Relaxed structures from a DFT study of interstitial H in HfZrO4 (Pc); polar orthorhombic phase, Hf and Zr in alternate (001) planes

They can include metastable forms, forms that only their symmetry keeps from distorting, and reference structures, such as a clean host or a free molecule. Many lattices were held, and may come from another functional. Learned potentials proposed many of the starting structures, and made any amorphous part.

A supercell with the defect (1 H, 16 Hf, 64 O and 16 Zr atoms, charge +1), relaxed in r2SCAN:
97
Lattice="10.5309 0 -0.0159 -0.0154 5.0511 10.1562 5.2654 -10.1022 -0.008" pbc="T T T"
Hf 8.076 -6.222 -0.005
Hf 10.697 -3.889 -0.013
Hf 8.074 -1.175 -0.009
O 11.943 -5.251 1.241
O 1.4 -0.226 1.228
O 4.04 0.185 1.239
O 6.673 -5.247 1.254
O 4.042 -4.858 1.25
O 9.31 -4.874 1.254
O 6.673 -0.199 1.25
O 9.312 0.189 1.26
O 5.959 -7.958 1.842
O 11.208 -7.949 1.808
O 8.579 -7.22 1.823
O 13.855 -7.215 1.802
O 5.94 -2.896 1.821
O 11.204 -2.902 1.814
O 3.311 -2.154 1.814
O 8.578 -2.162 1.816
Zr 2.476 1.126 2.409
Zr 5.104 -6.231 2.521
Zr 10.378 -6.24 2.533
Zr 7.735 -3.869 2.513
Zr 13.004 -3.876 2.505
Zr 5.104 -1.191 2.533
Zr 10.368 -1.192 2.535
Zr 7.732 1.178 2.522
O 6.532 -5.281 3.821
O 11.78 -5.243 3.798
O 3.883 -4.857 3.81
O 9.165 -4.806 3.801
O 6.479 -0.19 3.809
O 1.217 -0.138 3.799
O 3.822 0.24 3.813
O 9.097 0.185 3.818
O 12.445 -2.851 4.336
O 12.454 -7.906 4.351
O 9.796 -7.213 4.394
O 15.13 -7.244 4.354
O 7.177 -2.881 4.361
O 4.547 -2.168 4.372
O 9.819 -2.161 4.385
O 2.002 2.159 4.469
H 2.74 1.604 4.776
Hf 13.352 -6.216 5.058
Hf 8.123 -6.067 5.104
Hf 5.438 -3.877 5.073
Hf 10.734 -3.86 5.053
Hf 2.802 -1.179 5.073
Hf 8.051 -1.188 5.073
Hf 10.623 1.126 5.09
Hf 5.469 1.187 5.073
O 6.684 -5.208 6.344
O 11.956 -5.237 6.315
O 14.586 -4.861 6.321
O 9.322 -4.828 6.329
O 6.673 -0.18 6.331
O 11.939 -0.18 6.308
O 4.031 0.223 6.319
O 9.296 0.178 6.341
O 5.935 -2.872 6.892
O 11.216 -2.888 6.883
O 3.304 -2.15 6.887
O 8.563 -2.153 6.903
O 0.661 2.153 6.903
O 5.946 2.163 6.897
O 3.298 2.912 6.896
O 8.577 2.882 6.877
Zr 10.37 -6.236 7.604
Zr 15.631 -6.243 7.601
Zr 13.004 -3.869 7.6
Zr 7.721 -3.842 7.644
Zr 5.088 -1.166 7.602
Zr 10.365 -1.196 7.616
Zr 2.454 1.193 7.628
Zr 7.728 1.186 7.624
O 6.474 -5.239 8.884
O 11.753 -5.246 8.875
O 9.119 -4.867 8.878
O 14.377 -4.863 8.881
O 6.482 -0.199 8.889
O 11.746 -0.194 8.877
O 3.846 0.19 8.887
O 9.115 0.188 8.892
O 12.428 -2.867 9.434
O 4.53 -2.188 9.439
O 9.79 -2.197 9.435
O 4.532 2.855 9.435
O 9.791 2.859 9.438
O 7.164 -2.88 9.483
O 1.889 2.178 9.451
O 7.162 2.181 9.453
Hf 5.401 -3.886 10.143
Hf 10.701 -3.884 10.13
Hf 13.324 -1.173 10.132
Hf 5.422 1.163 10.143
Hf 2.797 3.859 10.126

A supercell with the defect (1 H, 16 Hf, 64 O and 16 Zr atoms, charge +1), relaxed in HSE06:
97
Lattice="10.5309 0 -0.0159 -0.0154 5.0511 10.1562 5.2654 -10.1022 -0.008" pbc="T T T"
Hf 5.414 -8.932 -0.004
Hf 10.716 -8.93 -0.016
Hf 8.075 -6.226 0.007
Hf 13.339 -6.228 -0.016
Hf 5.436 -3.882 -0.003
Hf 10.696 -3.884 -0.003
Hf 8.073 -1.18 0.001
O 11.955 -5.238 1.246
O 1.412 -0.214 1.231
O 4.048 0.177 1.249
O 6.684 -5.235 1.262
O 4.053 -4.87 1.257
O 9.321 -4.886 1.262
O 6.684 -0.186 1.257
O 9.322 0.177 1.268
O 5.973 -7.943 1.83
O 11.222 -7.933 1.796
O 8.592 -7.236 1.81
O 13.868 -7.231 1.788
O 5.952 -2.88 1.809
O 11.217 -2.886 1.801
O 3.324 -2.171 1.8
O 8.59 -2.179 1.804
Zr 2.475 1.125 2.415
Zr 5.1 -6.234 2.531
Zr 10.376 -6.243 2.543
Zr 7.731 -3.866 2.524
Zr 13 -3.874 2.514
Zr 5.1 -1.194 2.543
Zr 10.363 -1.194 2.544
Zr 7.729 1.18 2.532
O 6.52 -5.271 3.826
O 11.767 -5.231 3.799
O 3.87 -4.869 3.813
O 9.152 -4.816 3.805
O 6.464 -0.177 3.812
O 1.199 -0.126 3.798
O 3.805 0.225 3.816
O 9.083 0.174 3.824
O 12.448 -7.895 4.336
O 15.124 -7.255 4.338
O 7.168 -2.87 4.346
O 12.436 -2.84 4.321
O 9.793 -7.221 4.379
O 4.54 -2.179 4.356
O 9.811 -2.171 4.369
O 2.004 2.163 4.457
H 2.736 1.609 4.77
Hf 13.353 -6.219 5.068
Hf 8.124 -6.07 5.115
Hf 5.44 -3.872 5.084
Hf 10.735 -3.855 5.061
Hf 2.803 -1.185 5.084
Hf 8.051 -1.193 5.085
Hf 10.621 1.128 5.1
Hf 5.471 1.194 5.085
O 11.971 -5.223 6.321
O 14.6 -4.874 6.329
O 9.337 -4.845 6.333
O 6.689 -0.165 6.339
O 11.953 -0.166 6.312
O 4.047 0.21 6.325
O 6.7 -5.193 6.351
O 9.311 0.165 6.35
O 5.948 -2.853 6.878
O 11.228 -2.871 6.87
O 3.317 -2.166 6.875
O 8.576 -2.171 6.891
O 0.674 2.17 6.889
O 5.961 2.181 6.887
O 3.311 2.896 6.884
O 8.589 2.865 6.864
Zr 10.367 -6.238 7.615
Zr 15.626 -6.247 7.611
Zr 13.001 -3.866 7.61
Zr 5.086 -1.165 7.612
Zr 10.362 -1.201 7.628
Zr 2.45 1.196 7.634
Zr 7.727 1.189 7.635
Zr 7.716 -3.838 7.655
O 6.456 -5.225 8.886
O 11.737 -5.233 8.877
O 9.102 -4.879 8.881
O 14.361 -4.874 8.886
O 6.466 -0.184 8.893
O 11.731 -0.181 8.879
O 3.831 0.18 8.889
O 9.1 0.175 8.897
O 12.417 -2.855 9.418
O 4.521 -2.198 9.424
O 9.78 -2.208 9.422
O 1.878 2.191 9.433
O 7.152 2.193 9.439
O 4.523 2.845 9.421
O 9.781 2.847 9.423
O 7.152 -2.867 9.466
Hf 2.795 3.853 10.134

A supercell with the defect (1 H, 16 Hf, 64 O and 16 Zr atoms, charge +1), relaxed in PBEsol:
97
Lattice="10.5309 0 -0.0159 -0.0154 5.0511 10.1562 5.2654 -10.1022 -0.008" pbc="T T T"
Hf 8.077 -6.222 -0.005
Hf 10.697 -3.889 -0.014
Hf 8.074 -1.176 -0.009
O 11.942 -5.25 1.248
O 1.397 -0.228 1.233
O 4.039 0.184 1.249
O 6.672 -5.246 1.263
O 4.042 -4.858 1.259
O 9.31 -4.876 1.262
O 6.673 -0.197 1.259
O 9.311 0.188 1.268
O 5.963 -7.954 1.838
O 11.212 -7.945 1.805
O 8.585 -7.226 1.818
O 13.859 -7.219 1.799
O 5.944 -2.89 1.816
O 11.209 -2.898 1.811
O 3.315 -2.158 1.812
O 8.582 -2.167 1.813
Zr 2.471 1.124 2.405
Zr 5.1 -6.23 2.522
Zr 10.375 -6.24 2.532
Zr 7.732 -3.87 2.514
Zr 13 -3.878 2.505
Zr 5.102 -1.191 2.532
Zr 10.364 -1.191 2.534
Zr 7.729 1.176 2.522
O 6.527 -5.28 3.825
O 11.777 -5.244 3.802
O 3.88 -4.856 3.814
O 9.162 -4.805 3.804
O 6.476 -0.19 3.814
O 1.215 -0.14 3.801
O 3.816 0.247 3.822
O 9.095 0.186 3.822
O 12.455 -7.907 4.346
O 15.13 -7.242 4.348
O 12.445 -2.854 4.33
O 9.796 -7.21 4.39
O 7.176 -2.882 4.355
O 4.547 -2.164 4.366
O 9.818 -2.159 4.378
O 2.006 2.155 4.461
H 2.767 1.587 4.749
Hf 13.353 -6.215 5.058
Hf 8.122 -6.07 5.104
Hf 5.439 -3.876 5.072
Hf 10.734 -3.861 5.052
Hf 2.802 -1.18 5.074
Hf 8.052 -1.188 5.073
Hf 10.626 1.127 5.089
Hf 5.471 1.189 5.075
O 11.955 -5.236 6.323
O 14.585 -4.861 6.33
O 9.321 -4.829 6.337
O 6.675 -0.177 6.34
O 11.939 -0.179 6.316
O 4.034 0.221 6.329
O 9.298 0.178 6.348
O 6.683 -5.207 6.353
O 5.939 -2.867 6.888
O 11.22 -2.883 6.878
O 3.308 -2.155 6.884
O 8.567 -2.157 6.9
O 0.666 2.158 6.899
O 5.952 2.168 6.896
O 3.304 2.907 6.892
O 8.581 2.879 6.874
Zr 10.366 -6.234 7.604
Zr 15.628 -6.241 7.601
Zr 13 -3.87 7.6
Zr 7.717 -3.843 7.643
Zr 5.086 -1.165 7.603
Zr 10.363 -1.194 7.614
Zr 2.453 1.192 7.625
Zr 7.727 1.186 7.623
O 6.47 -5.238 8.888
O 11.75 -5.246 8.879
O 9.115 -4.866 8.882
O 14.373 -4.863 8.885
O 6.479 -0.2 8.894
O 11.744 -0.195 8.881
O 3.843 0.191 8.891
O 9.112 0.188 8.895
O 12.427 -2.869 9.428
O 4.529 -2.186 9.432
O 9.789 -2.195 9.428
O 1.888 2.176 9.444
O 7.162 2.179 9.448
O 4.531 2.857 9.429
O 9.791 2.861 9.432
O 7.162 -2.882 9.477
Hf 5.4 -3.886 10.142
Hf 10.701 -3.883 10.13
Hf 13.324 -1.173 10.131
Hf 5.422 1.163 10.142
Hf 2.797 3.858 10.125

A supercell with the defect (1 H, 16 Hf, 64 O and 16 Zr atoms, charge +1), relaxed in RPBE:
97
Lattice="10.5309 0 -0.0159 -0.0154 5.0511 10.1562 5.2654 -10.1022 -0.008" pbc="T T T"
O 6.658 -5.262 1.249
O 11.927 -5.266 1.237
O 9.294 -4.862 1.25
O 4.027 -4.846 1.246
O 1.384 -0.241 1.226
O 6.659 -0.213 1.246
O 4.028 0.195 1.234
O 9.297 0.2 1.255
O 11.195 -7.963 1.828
O 8.567 -7.208 1.844
O 13.843 -7.205 1.821
O 5.928 -2.908 1.839
O 11.193 -2.915 1.835
O 8.568 -2.151 1.837
O 3.299 -2.143 1.835
O 5.946 -7.97 1.861
Zr 2.47 1.125 2.4
Zr 5.1 -6.229 2.511
Zr 10.373 -6.239 2.521
Zr 7.729 -3.874 2.5
Zr 12.999 -3.882 2.493
Zr 5.1 -1.188 2.521
Zr 10.365 -1.189 2.525
Zr 7.728 1.172 2.508
O 6.538 -5.293 3.808
O 11.788 -5.261 3.788
O 3.892 -4.842 3.799
O 9.175 -4.791 3.789
O 1.231 -0.152 3.792
O 6.491 -0.207 3.799
O 9.107 0.199 3.806
O 3.834 0.257 3.803
O 9.811 -7.193 4.408
O 15.147 -7.222 4.37
O 7.197 -2.904 4.377
O 12.466 -2.875 4.35
O 4.567 -2.144 4.388
O 9.84 -2.137 4.402
O 7.207 2.174 4.372
O 2.013 2.147 4.477
H 2.759 1.587 4.776
Hf 13.352 -6.215 5.047
Hf 10.735 -3.862 5.043
Hf 8.122 -6.064 5.092
Hf 5.437 -3.877 5.062
Hf 2.801 -1.178 5.063
Hf 8.051 -1.187 5.063
Hf 10.623 1.126 5.079
Hf 5.47 1.185 5.062
O 11.938 -5.251 6.311
O 6.665 -5.223 6.34
O 9.305 -4.81 6.327
O 14.568 -4.847 6.317
O 6.657 -0.193 6.327
O 11.923 -0.193 6.306
O 4.014 0.238 6.314
O 9.28 0.192 6.336
O 5.923 -2.885 6.913
O 11.205 -2.9 6.902
O 3.292 -2.139 6.906
O 8.55 -2.14 6.925
O 11.182 2.142 6.906
O 5.934 2.151 6.916
O 3.287 2.925 6.915
O 8.564 2.895 6.898
Zr 10.365 -6.232 7.591
Zr 15.626 -6.238 7.588
Zr 13 -3.874 7.587
Zr 7.716 -3.847 7.632
Zr 5.084 -1.162 7.59
Zr 10.362 -1.191 7.603
Zr 2.451 1.19 7.618
Zr 7.724 1.182 7.613
O 6.486 -5.256 8.875
O 11.765 -5.264 8.864
O 9.13 -4.851 8.867
O 14.388 -4.849 8.869
O 6.493 -0.217 8.879
O 11.758 -0.211 8.868
O 3.858 0.205 8.876
O 9.126 0.202 8.88
O 12.45 -2.892 9.449
O 4.553 2.877 9.449
O 7.186 -2.905 9.5
O 4.552 -2.166 9.454
O 9.812 -2.174 9.451
O 1.911 2.153 9.469
O 7.183 2.156 9.47
O 9.813 2.88 9.452
Hf 5.402 -3.888 10.133
Hf 10.702 -3.887 10.118
Hf 8.062 -1.171 10.14
Hf 13.324 -1.174 10.121
Hf 5.422 1.16 10.132
Hf 10.682 1.16 10.133
Hf 2.798 3.861 10.116
Hf 8.06 3.876 10.136
